Relaxed point defects in NiSi2 (Fm-3m)

Each is one defect in a periodic cell, named by the atoms that it adds and removes. Nearby atoms may have rearranged, and its site needn't be the most stable one. Unless it was free, the lattice is the bulk crystal's, which may come from another functional.

P in place of one Ni atom (Ni15PSi32), relaxed in r2SCAN:
48
Lattice="-5.3845 5.3845 -5.3845 5.3845 5.3845 -5.3845 5.3845 -5.3845 -5.3845" pbc="T T T"
Si 4.044 4.044 -12.105
Ni 2.708 2.708 -10.769
Si 4.048 1.341 -9.428
Si 6.721 1.341 -9.428
Si 1.408 1.408 -9.361
Si 1.341 4.048 -9.428
Si 4.044 4.044 -9.433
Si 1.341 6.721 -9.428
Ni 2.708 0 -8.061
Ni 8.061 0 -8.061
Ni 0 2.708 -8.061
Ni 5.384 2.676 -8.093
Ni 2.676 5.384 -8.093
Ni 0 8.061 -8.061
Si 3.977 3.977 -6.792
Si 1.341 -1.341 -6.721
Si 4.044 -1.336 -6.725
Si 6.725 -1.336 -6.725
Si -1.341 1.341 -6.721
Si 1.341 1.341 -6.721
Si 4.044 1.336 -6.725
Si 6.725 1.336 -6.725
Si -1.336 4.044 -6.725
Si 1.336 4.044 -6.725
Si -1.336 6.725 -6.725
Si 1.336 6.725 -6.725
Ni 2.676 -2.676 -5.384
Ni 0 0 -5.384
Ni 5.384 0 -5.384
Ni -2.676 2.676 -5.384
Ni 2.676 2.676 -5.384
Ni 0 5.384 -5.384
Si 3.977 -3.977 -3.977
Si 1.341 -1.341 -4.048
Si 4.044 -1.336 -4.044
Si -1.341 1.341 -4.048
Si 1.341 1.341 -4.048
Si 4.044 1.336 -4.044
Si -3.977 3.977 -3.977
Si -1.336 4.044 -4.044
Si 1.336 4.044 -4.044
Si 3.977 3.977 -3.977
Ni 2.708 0 -2.708
Ni 0 2.708 -2.708
Si 1.408 -1.408 -1.408
Si -1.408 1.408 -1.408
Si 1.408 1.408 -1.408
P 0 0 0

P in place of one Si atom (Ni16PSi31), relaxed in r2SCAN:
48
Lattice="-5.3845 5.3845 -5.3845 5.3845 5.3845 -5.3845 5.3845 -5.3845 -5.3845" pbc="T T T"
Si 4.047 4.045 -14.797
Ni 2.686 5.381 -13.454
Si 6.736 1.349 -12.113
Si 1.342 4.038 -12.11
Si 4.041 4.039 -12.111
Si 1.351 6.733 -12.113
Ni 2.701 2.699 -10.772
Ni 5.385 5.383 -10.755
Si 6.736 -1.343 -9.421
P 1.352 1.35 -9.421
Si 4.079 1.349 -9.421
Si 6.736 1.349 -9.421
Si 9.392 1.349 -9.421
Si -1.337 4.037 -9.43
Si 4.04 4.038 -9.412
Si 1.352 4.077 -9.421
Si -1.341 6.733 -9.421
Si 1.352 6.733 -9.421
Si 1.352 9.39 -9.421
Ni 2.701 -0.002 -8.071
Ni 0.001 2.698 -8.071
Ni 5.401 2.7 -8.069
Ni -2.682 5.381 -8.086
Ni 2.703 5.398 -8.069
Ni -0.001 8.068 -8.07
Si 4.047 -4.027 -6.725
Si 1.342 -1.34 -6.732
Si 4.041 -1.341 -6.731
Si -1.337 1.34 -6.732
Si 1.351 1.349 -6.693
Si 4.04 1.357 -6.732
Si -4.025 4.045 -6.725
Si -1.338 4.039 -6.731
Si 1.36 4.038 -6.732
Si 4.047 4.044 -6.726
Si -1.345 6.725 -6.725
Ni 2.686 -2.684 -5.389
Ni 5.385 0.015 -5.387
Ni -2.681 2.684 -5.389
Ni 2.703 2.701 -5.372
Ni -5.382 5.385 -5.385
Ni 0.017 5.382 -5.387
Si 1.351 -1.343 -4.037
Si -1.341 1.349 -4.036
Si 1.352 1.349 -4.036
Si -1.345 4.045 -4.045
Ni -0.001 2.7 -2.702
Si 1.352 1.349 -1.38
